Relaxed structures: I4/mmm In(101) on P4/mbm V3B2(110)

5 cells of In(101) on 2 of V3B2(110), with [10-1] along [001]; the film is strained by +4.2% and −2.5% in the plane and −0.9% along its normal. The learned potential PET-MAD placed the film on the substrate, for up to three pairs of terminations. DFT then relaxed up to 6 Å on each side of the interface, with the rest of the substrate held and the rest of the film rigid, and the same atoms of each slab alone.

The interface (B24In25V36), relaxed in r2SCAN+rVV10:
85
Lattice="-6.0051 0 0 -3.0025 -8.0583 0 0 0 38.4" pbc="T T F"
B -6.003 -6.043 7.34
B -3.001 -6.043 7.34
V -7.505 -7.452 8.01
V -4.503 -7.452 8.01
V -7.507 -4.631 8.01
V -4.505 -4.631 8.01
B -6.004 -2.902 8.168
B -3.002 -2.902 8.168
B -6.004 -1.127 8.167
B -3.002 -1.127 8.167
B -6.006 -6.043 9.021
B -3.003 -6.043 9.021
V -4.503 -2.014 9.43
V -1.5 -2.014 9.43
V -6.005 -8.047 10.07
V -3.002 -8.047 10.07
V -6.005 -4.041 10.072
V -3.003 -4.041 10.072
V -7.507 -6.044 10.662
V -4.504 -6.044 10.662
B -6.005 -2.014 11.178
B -3.002 -2.014 11.178
B -6.006 -6.943 12.086
B -3.003 -6.943 12.086
B -6.006 -5.145 12.085
B -3.003 -5.145 12.085
V -4.503 -3.45 12.082
V -1.501 -3.45 12.082
V -4.504 -0.578 12.083
V -1.502 -0.578 12.083
B -6.005 -2.015 12.967
B -3.003 -2.015 12.967
V -7.505 -6.044 13.529
V -4.503 -6.043 13.528
V -6.005 -8.053 14.104
V -3.003 -8.054 14.102
V -6.002 -4.034 14.103
V -3.001 -4.033 14.101
V -4.502 -2.013 14.647
V -1.5 -2.015 14.646
B -6.001 -6.043 15.249
B -3 -6.043 15.238
V -7.497 -7.473 16.129
V -4.505 -7.474 16.13
V -7.495 -4.612 16.13
V -4.504 -4.613 16.129
B -6.003 -2.932 16.098
B -3.003 -2.925 16.086
B -6.003 -1.102 16.087
B -3 -1.097 16.098
B -2.994 -6.042 17.031
B -5.992 -6.043 17.08
V -4.504 -2.011 17.363
V -1.502 -2.015 17.36
V -6.022 -3.947 18.239
V -2.994 -3.937 18.191
V -5.999 -0.088 18.191
V -3.015 -0.081 18.238
V -7.537 -6.045 18.632
V -4.431 -6.038 18.641
In -4.524 -2.183 20.079
In -1.515 -1.845 20.071
In -8.728 -7.526 20.885
In -5.922 -6.086 20.927
In -2.654 -4.533 20.88
In -4.312 -2.773 23.07
In -1.305 -1.304 23.059
In -6.962 -7.751 23.362
In -3.977 -6.052 23.351
In -6.955 -4.398 23.366
In -4.774 -7.689 25.93
In -7.776 -6.077 25.93
In -4.774 -4.465 25.93
In -1.771 -2.854 25.93
In -4.774 -1.242 25.93
In -2.934 -7.699 28.525
In -5.936 -6.088 28.525
In -2.934 -4.476 28.525
In -5.936 -2.864 28.525
In -2.934 -1.253 28.525
In -7.146 -7.674 31.195
In -4.144 -6.062 31.195
In -7.146 -4.45 31.195
In -4.144 -2.839 31.195
In -1.141 -1.227 31.195

The strained slab of I4/mmm In(101) alone (In25), relaxed in r2SCAN+rVV10:
25
Lattice="-6.0051 0 0 -3.0025 -8.0583 0 0 0 24" pbc="T T F"
In -2.925 -7.723 6.748
In -5.926 -6.112 6.747
In -2.922 -4.5 6.748
In -5.926 -2.889 6.752
In -2.925 -1.277 6.751
In -7.03 -7.646 9.411
In -4.028 -6.034 9.411
In -7.03 -4.424 9.412
In -4.025 -2.812 9.412
In -1.023 -1.2 9.412
In -5.14 -7.646 12.007
In -8.143 -6.034 12.007
In -5.14 -4.422 12.007
In -2.138 -2.811 12.007
In -5.14 -1.199 12.007
In -3.301 -7.656 14.602
In -6.303 -6.045 14.602
In -3.301 -4.433 14.602
In -6.303 -2.821 14.602
In -3.301 -1.21 14.602
In -7.513 -7.631 17.272
In -4.511 -6.019 17.272
In -7.513 -4.407 17.272
In -4.511 -2.796 17.272
In -1.508 -1.184 17.272

The interface (B24In25V36), relaxed in r2SCAN+rVV10:
85
Lattice="-6.0051 0 0 -3.0025 -8.0583 0 0 0 38.4" pbc="T T F"
V -6.012 -4.079 7.104
V -3.009 -4.079 7.104
V -4.505 -2.162 7.704
V -1.503 -2.162 7.704
B -6.003 -5.966 8.226
B -3.001 -5.966 8.226
V -7.505 -7.4 8.938
V -4.502 -7.4 8.938
B -6.006 -2.918 9.038
B -3.003 -2.918 9.038
B -6.006 -1.123 8.966
B -3.003 -1.123 8.966
V -7.506 -4.585 9.062
V -4.503 -4.585 9.062
B -6.004 -6.055 9.944
B -3.002 -6.055 9.944
V -4.504 -2.004 10.452
V -1.502 -2.004 10.452
V -6.004 -8.055 10.975
V -3.002 -8.055 10.975
V -6.005 -4.016 11.057
V -3.003 -4.016 11.057
V -7.506 -6.05 11.615
V -4.504 -6.05 11.615
B -6.005 -1.999 12.138
B -3.003 -1.999 12.138
B -6.005 -6.937 13.029
B -3.002 -6.937 13.029
B -6.005 -5.15 13.029
B -3.003 -5.15 13.029
V -4.504 -3.452 13.029
V -1.501 -3.452 13.029
V -4.504 -0.577 13.029
V -1.501 -0.577 13.029
B -6.007 -2 13.919
B -3.004 -2.001 13.919
V -7.508 -6.041 14.463
V -4.505 -6.04 14.459
V -6.012 -4.017 15.034
V -3 -4.024 15.037
V -6.006 -8.046 15.066
V -3.005 -8.046 15.073
V -4.505 -2.011 15.605
V -1.504 -2.015 15.608
B -6.013 -6.031 16.125
B -3.003 -6.046 16.146
V -4.504 -4.58 17.043
B -3.002 -2.906 17.034
B -6.022 -1.134 17.034
B -2.987 -1.121 17.05
V -7.491 -7.439 17.08
V -4.532 -7.436 17.059
V -7.512 -4.59 17.061
B -6.014 -2.904 17.056
B -5.973 -5.948 17.836
B -3.033 -5.965 17.885
V -4.496 -2.018 18.343
V -1.528 -2.097 18.409
V -5.851 -3.889 19.103
V -3.125 -3.881 19.099
In -3.303 -8.044 19.602
In -7.265 -6.144 19.808
In -4.452 -5.581 21.009
In -4.331 -2.099 21.085
In -1.467 -3.263 21.261
In -8.916 -7.972 22.784
In -6.1 -6.559 23.309
In -2.761 -4.944 23.543
In -2.479 -1.516 23.527
In -5.545 -3.307 23.597
In -3.443 -6.588 26.068
In -6.445 -4.976 26.068
In -3.443 -3.365 26.068
In -6.445 -1.753 26.068
In -3.443 -0.142 26.068
In -7.608 -6.599 28.663
In -4.606 -4.987 28.663
In -1.603 -3.376 28.663
In -4.606 -1.764 28.663
In -1.603 -0.152 28.663
In -5.815 -6.573 31.332
In -2.813 -4.962 31.332
In -5.815 -3.35 31.332
In -2.813 -1.738 31.332
In -5.815 -0.127 31.332

The interface (B24In25V36), relaxed in r2SCAN+rVV10:
85
Lattice="-6.0051 0 0 -3.0025 -8.0583 0 0 0 38.4" pbc="T T F"
V -7.506 -6.04 7.463
V -4.504 -6.04 7.463
V -6.006 -8.044 7.816
V -3.003 -8.044 7.816
V -6.004 -4.04 7.815
V -3.002 -4.04 7.815
V -4.504 -2.015 8.518
V -1.502 -2.015 8.518
B -6.005 -6.042 9.023
B -3.003 -6.042 9.023
V -7.506 -7.488 9.899
V -4.503 -7.488 9.899
V -7.506 -4.6 9.901
V -4.503 -4.6 9.901
B -6.006 -2.916 9.862
B -3.003 -2.916 9.862
B -6.006 -1.115 9.861
B -3.003 -1.115 9.861
B -6.005 -6.044 10.8
B -3.002 -6.044 10.8
V -4.504 -2.014 11.329
V -1.501 -2.014 11.329
V -6.005 -4.023 11.905
V -3.002 -4.023 11.905
V -6.004 -0.006 11.903
V -3.002 -0.006 11.903
V -7.507 -6.044 12.485
V -4.504 -6.044 12.485
B -6.005 -2.015 13.014
B -3.003 -2.015 13.014
B -6.005 -6.941 13.911
B -3.002 -6.94 13.912
B -6.006 -5.149 13.911
B -3.003 -5.147 13.912
V -4.505 -3.448 13.912
V -1.502 -3.446 13.912
V -4.504 -0.583 13.912
V -1.5 -0.581 13.91
B -6.005 -2.013 14.803
B -3.003 -2.015 14.802
V -7.508 -6.045 15.354
V -4.504 -6.043 15.351
V -6.007 -8.045 15.924
V -3.001 -8.041 15.926
V -6.008 -4.044 15.921
V -3.001 -4.042 15.927
V -4.505 -2.017 16.511
V -1.501 -2.011 16.507
B -6.014 -6.048 17.012
B -2.996 -6.038 17.023
B -6.014 -2.878 17.841
B -5.998 -1.152 17.85
B -3.006 -1.15 17.841
V -4.505 -7.462 17.921
V -4.513 -4.626 17.924
B -2.998 -2.875 17.851
V -7.509 -7.46 17.978
V -7.496 -4.623 17.966
B -5.945 -6.048 18.721
B -3.066 -6.037 18.74
In -3.072 -3.599 20.179
In -5.951 -3.494 20.198
In -2.967 -0.562 20.179
In -6.087 -0.449 20.213
In -7.458 -6.049 20.686
In -6.034 -2.205 22.993
In -3.136 -7.093 23.074
In -5.878 -5.405 23.126
In -2.988 -3.804 23.154
In -3.075 -0.614 23.164
In -7.065 -7.085 25.738
In -4.063 -5.473 25.738
In -7.065 -3.861 25.738
In -4.063 -2.25 25.738
In -1.06 -0.638 25.738
In -5.226 -7.095 28.333
In -2.223 -5.484 28.333
In -5.226 -3.872 28.333
In -2.223 -2.26 28.333
In -5.226 -0.648 28.333
In -3.433 -7.069 31.003
In -6.436 -5.458 31.003
In -3.433 -3.846 31.003
In -6.436 -2.235 31.003
In -3.433 -0.623 31.003
